Relaxed structures: R-3m PtCoO2(0001) on F-43m SiGe(110)

16 cells of PtCoO2(0001) on 5 of SiGe(110), with [1-210] along [001]; the film is strained by +0.2% and −1.8% in the plane and +0.5% along its normal. The learned potential PET-MAD placed the film on the substrate, for up to three pairs of terminations. DFT then relaxed up to 6 Å on each side of the interface, with the rest of the substrate held and the rest of the film rigid, and the same atoms of each slab alone.

The interface (32 Co, 60 Ge, 10 H, 64 O, 32 Pt and 60 Si atoms), relaxed in r2SCAN+rVV10:
258
Lattice="0 5.5305 0 -19.5533 0 0 0 0 48" pbc="T T F"
H -19.54 0.519 6.701
H -15.629 0.519 6.701
H -11.718 0.519 6.701
H -7.808 0.519 6.701
H -3.897 0.519 6.701
H -17.591 3.64 6.671
H -13.681 3.64 6.671
H -9.77 3.64 6.671
H -5.86 3.64 6.671
H -1.949 3.64 6.671
Si -19.546 1.399 7.908
Si -15.635 1.399 7.908
Si -11.725 1.399 7.908
Si -7.814 1.399 7.908
Si -3.903 1.399 7.908
Ge -17.59 2.748 7.924
Ge -13.68 2.748 7.924
Ge -9.769 2.748 7.924
Ge -5.858 2.748 7.924
Ge -1.948 2.748 7.924
Ge -19.546 0.002 9.843
Ge -15.635 0.002 9.843
Ge -11.725 0.002 9.843
Ge -7.814 0.002 9.843
Ge -3.903 0.002 9.843
Si -17.592 4.153 9.843
Si -13.681 4.153 9.843
Si -9.771 4.153 9.843
Si -5.86 4.153 9.843
Si -1.95 4.153 9.843
Si -19.551 1.384 11.796
Si -15.64 1.384 11.796
Si -11.729 1.384 11.796
Si -7.819 1.384 11.796
Si -3.908 1.384 11.796
Ge -17.594 2.767 11.798
Ge -13.683 2.767 11.798
Ge -9.773 2.767 11.798
Ge -5.862 2.767 11.798
Ge -1.952 2.767 11.798
Ge -15.643 0 13.752
Ge -11.732 0 13.752
Ge -7.821 0 13.752
Ge -3.911 0 13.752
Ge 0 0 13.752
Si -17.598 4.148 13.752
Si -13.687 4.148 13.752
Si -9.777 4.148 13.752
Si -5.866 4.148 13.752
Si -1.955 4.148 13.752
Si -15.643 1.383 15.707
Si -11.732 1.383 15.707
Si -7.821 1.383 15.707
Si -3.911 1.383 15.707
Si 0 1.383 15.707
Ge -17.598 2.765 15.707
Ge -13.687 2.765 15.707
Ge -9.777 2.765 15.707
Ge -5.866 2.765 15.707
Ge -1.955 2.765 15.707
Ge -15.643 0 17.663
Ge -11.732 0 17.663
Ge -7.821 0 17.663
Ge -3.911 0 17.663
Ge 0 0 17.663
Si -17.598 4.148 17.663
Si -13.687 4.148 17.663
Si -9.777 4.148 17.663
Si -5.866 4.148 17.663
Si -1.955 4.148 17.663
Si -15.643 1.383 19.618
Si -11.732 1.383 19.618
Si -7.821 1.383 19.618
Si -3.911 1.383 19.618
Si 0 1.383 19.618
Ge -17.598 2.765 19.618
Ge -13.687 2.765 19.618
Ge -9.777 2.765 19.618
Ge -5.866 2.765 19.618
Ge -1.955 2.765 19.618
Ge -15.643 0 21.573
Ge -11.732 0 21.573
Ge -7.821 0 21.573
Ge -3.911 0 21.573
Ge 0 0 21.573
Si -17.598 4.148 21.573
Si -13.687 4.148 21.573
Si -9.777 4.148 21.573
Si -5.866 4.148 21.573
Si -1.955 4.148 21.573
Si -15.643 1.383 23.529
Si -11.732 1.383 23.529
Si -7.821 1.383 23.529
Si -3.911 1.383 23.529
Si 0 1.383 23.529
Ge -17.598 2.765 23.529
Ge -13.687 2.765 23.529
Ge -9.777 2.765 23.529
Ge -5.866 2.765 23.529
Ge -1.955 2.765 23.529
Ge -15.666 5.485 25.414
Ge -3.909 0.025 25.476
Si -13.714 4.138 25.481
Si -9.779 4.118 25.52
Si -17.627 4.151 25.493
Si -5.856 4.154 25.478
Si -1.958 4.157 25.484
Ge -11.747 5.479 25.462
Ge -7.811 5.496 25.466
Ge -0.021 5.527 25.474
Si -15.662 1.339 27.305
Si -3.907 1.552 27.316
Si -11.815 1.31 27.398
Si -7.775 1.357 27.396
Si -0.018 1.374 27.421
Ge -9.791 2.649 27.447
Ge -17.596 2.725 27.424
Ge -13.722 2.723 27.399
Ge -5.892 2.896 27.505
Ge -1.912 2.887 27.507
Ge -15.49 5.441 29.201
Ge -3.795 0.331 29.323
Ge -19.326 0.396 29.626
Ge -12.293 0.406 29.597
Ge -7.843 0.4 29.617
Si -14.309 3.329 29.64
Si -5.528 4.101 29.634
Si -2.087 4.099 29.643
Si -17.554 3.098 29.792
Si -9.659 3.134 29.779
Pt -13.474 1.712 31.306
Pt -6.237 0.149 31.395
Pt -1.331 0.108 31.416
Pt -15.933 0.279 31.442
Pt -3.77 1.405 31.427
Pt -18.406 1.687 31.407
Pt -8.673 1.718 31.409
Pt -6.175 2.929 31.427
Pt -1.359 2.897 31.405
Pt -15.897 3.029 31.387
Pt -3.777 4.178 31.417
Pt -18.414 4.462 31.4
Pt -13.412 4.501 31.4
Pt -8.677 4.463 31.4
Pt -11.06 0.312 31.529
Pt -11.077 3.067 31.48
O -6.187 0.225 33.556
O -1.333 0.226 33.563
O -15.981 0.261 33.569
O -11.062 0.256 33.632
O -18.419 1.629 33.557
O -13.53 1.646 33.557
O -8.642 1.627 33.573
O -3.753 1.611 33.58
O -15.971 3.017 33.554
O -11.116 3.019 33.623
O -6.207 2.961 33.597
O -1.301 2.96 33.594
O -3.763 4.348 33.578
O -18.421 4.389 33.551
O -13.521 4.417 33.567
O -8.645 4.394 33.562
Co -19.247 0.234 34.531
Co -4.578 0.22 34.537
Co -14.357 0.261 34.533
Co -16.8 1.634 34.536
Co -19.246 2.998 34.541
Co -14.357 3.019 34.533
Co -16.799 4.4 34.531
Co -7.02 4.371 34.533
Co -2.136 4.364 34.541
Co -9.459 0.243 34.562
Co -11.919 1.637 34.564
Co -7.02 1.608 34.551
Co -2.138 1.605 34.553
Co -9.471 3.007 34.551
Co -4.582 2.978 34.552
Co -11.915 4.401 34.568
O -17.629 0.246 35.513
O -7.838 0.222 35.522
O -2.967 0.216 35.521
O -12.75 0.253 35.528
O -15.182 1.637 35.516
O -10.288 1.629 35.534
O -5.402 1.597 35.526
O -0.508 1.611 35.522
O -17.62 3.016 35.516
O -12.753 3.017 35.527
O -7.846 2.997 35.521
O -2.955 2.99 35.527
O -15.183 4.403 35.514
O -10.288 4.389 35.533
O -5.409 4.371 35.519
O -0.515 4.384 35.517
Pt -17.62 0.238 37.527
Pt -12.732 0.238 37.527
Pt -7.844 0.238 37.527
Pt -2.955 0.238 37.527
Pt -15.176 1.62 37.527
Pt -10.288 1.62 37.527
Pt -5.4 1.62 37.527
Pt -0.511 1.62 37.527
Pt -17.62 3.003 37.527
Pt -12.732 3.003 37.527
Pt -7.844 3.003 37.527
Pt -2.955 3.003 37.527
Pt -15.176 4.386 37.527
Pt -10.288 4.386 37.527
Pt -5.4 4.386 37.527
Pt -0.511 4.386 37.527
O -17.612 0.238 39.496
O -12.724 0.238 39.496
O -7.836 0.238 39.496
O -2.947 0.238 39.496
O -15.168 1.62 39.496
O -10.28 1.62 39.496
O -5.392 1.62 39.496
O -0.503 1.62 39.496
O -17.612 3.003 39.496
O -12.724 3.003 39.496
O -7.836 3.003 39.496
O -2.947 3.003 39.496
O -15.168 4.386 39.496
O -10.28 4.386 39.496
O -5.392 4.386 39.496
O -0.503 4.386 39.496
Co -15.994 0.238 40.504
Co -11.106 0.238 40.504
Co -6.218 0.238 40.504
Co -1.329 0.238 40.504
Co -18.439 1.62 40.504
Co -13.55 1.62 40.504
Co -8.662 1.62 40.504
Co -3.774 1.62 40.504
Co -15.994 3.003 40.504
Co -11.106 3.003 40.504
Co -6.218 3.003 40.504
Co -1.329 3.003 40.504
Co -18.439 4.386 40.504
Co -13.55 4.386 40.504
Co -8.662 4.386 40.504
Co -3.774 4.386 40.504
O -19.259 0.239 41.384
O -14.371 0.239 41.384
O -9.482 0.239 41.384
O -4.594 0.239 41.384
O -16.815 1.621 41.384
O -11.927 1.621 41.384
O -7.038 1.621 41.384
O -2.15 1.621 41.384
O -19.259 3.004 41.384
O -14.371 3.004 41.384
O -9.482 3.004 41.384
O -4.594 3.004 41.384
O -16.815 4.386 41.384
O -11.927 4.386 41.384
O -7.038 4.386 41.384
O -2.15 4.386 41.384

The strained slab of R-3m PtCoO2(0001) alone (32 Co, 64 O and 32 Pt atoms), relaxed in r2SCAN+rVV10:
128
Lattice="0 5.5305 0 -19.5533 0 0 0 0 23.04" pbc="T T F"
Pt -16.012 0.223 6.591
Pt -11.123 0.223 6.591
Pt -6.235 0.223 6.591
Pt -1.347 0.223 6.591
Pt -18.456 1.605 6.591
Pt -13.568 1.605 6.591
Pt -8.679 1.605 6.591
Pt -3.791 1.605 6.591
Pt -16.012 2.988 6.591
Pt -11.123 2.988 6.591
Pt -6.235 2.988 6.591
Pt -1.347 2.988 6.591
Pt -18.456 4.371 6.591
Pt -13.568 4.371 6.591
Pt -8.679 4.371 6.591
Pt -3.791 4.371 6.591
O -16 0.221 8.651
O -11.112 0.222 8.651
O -6.224 0.221 8.651
O -1.336 0.222 8.651
O -18.445 1.604 8.651
O -13.557 1.604 8.651
O -8.668 1.604 8.651
O -3.78 1.604 8.651
O -16 2.987 8.651
O -11.112 2.986 8.651
O -6.224 2.987 8.651
O -1.336 2.986 8.651
O -18.445 4.369 8.651
O -13.557 4.369 8.651
O -8.668 4.369 8.651
O -3.78 4.369 8.651
Co -19.269 0.221 9.623
Co -14.381 0.221 9.623
Co -9.492 0.221 9.623
Co -4.604 0.221 9.623
Co -16.825 1.604 9.623
Co -11.937 1.604 9.624
Co -7.048 1.604 9.623
Co -2.16 1.604 9.623
Co -19.269 2.986 9.623
Co -14.381 2.986 9.623
Co -9.492 2.986 9.623
Co -4.604 2.986 9.623
Co -16.825 4.369 9.624
Co -11.936 4.369 9.623
Co -7.048 4.369 9.624
Co -2.16 4.369 9.623
O -17.649 0.221 10.606
O -12.761 0.221 10.606
O -7.873 0.221 10.606
O -2.984 0.221 10.606
O -15.206 1.604 10.606
O -10.317 1.603 10.606
O -5.429 1.604 10.606
O -0.54 1.603 10.606
O -17.649 2.986 10.606
O -12.761 2.986 10.606
O -7.873 2.986 10.606
O -2.984 2.986 10.606
O -15.205 4.369 10.606
O -10.317 4.369 10.606
O -5.428 4.369 10.606
O -0.54 4.369 10.606
Pt -17.645 0.221 12.612
Pt -12.756 0.221 12.612
Pt -7.868 0.221 12.612
Pt -2.98 0.221 12.612
Pt -15.2 1.604 12.612
Pt -10.312 1.604 12.612
Pt -5.424 1.604 12.612
Pt -0.535 1.604 12.612
Pt -17.645 2.986 12.612
Pt -12.756 2.986 12.612
Pt -7.868 2.986 12.612
Pt -2.98 2.986 12.612
Pt -15.2 4.369 12.612
Pt -10.312 4.369 12.612
Pt -5.424 4.369 12.612
Pt -0.535 4.369 12.612
O -17.637 0.222 14.581
O -12.748 0.222 14.581
O -7.86 0.222 14.581
O -2.972 0.222 14.581
O -15.192 1.604 14.581
O -10.304 1.604 14.581
O -5.416 1.604 14.581
O -0.527 1.604 14.581
O -17.637 2.987 14.581
O -12.748 2.987 14.581
O -7.86 2.987 14.581
O -2.972 2.987 14.581
O -15.192 4.369 14.581
O -10.304 4.369 14.581
O -5.416 4.369 14.581
O -0.527 4.369 14.581
Co -16.018 0.222 15.589
Co -11.13 0.222 15.589
Co -6.242 0.222 15.589
Co -1.353 0.222 15.589
Co -18.463 1.604 15.589
Co -13.574 1.604 15.589
Co -8.686 1.604 15.589
Co -3.798 1.604 15.589
Co -16.018 2.987 15.589
Co -11.13 2.987 15.589
Co -6.242 2.987 15.589
Co -1.353 2.987 15.589
Co -18.463 4.37 15.589
Co -13.574 4.37 15.589
Co -8.686 4.37 15.589
Co -3.798 4.37 15.589
O -19.283 0.222 16.469
O -14.395 0.222 16.469
O -9.507 0.222 16.469
O -4.618 0.222 16.469
O -16.839 1.605 16.469
O -11.951 1.605 16.469
O -7.062 1.605 16.469
O -2.174 1.605 16.469
O -19.283 2.988 16.469
O -14.395 2.988 16.469
O -9.507 2.988 16.469
O -4.618 2.988 16.469
O -16.839 4.37 16.469
O -11.951 4.37 16.469
O -7.062 4.37 16.469
O -2.174 4.37 16.469
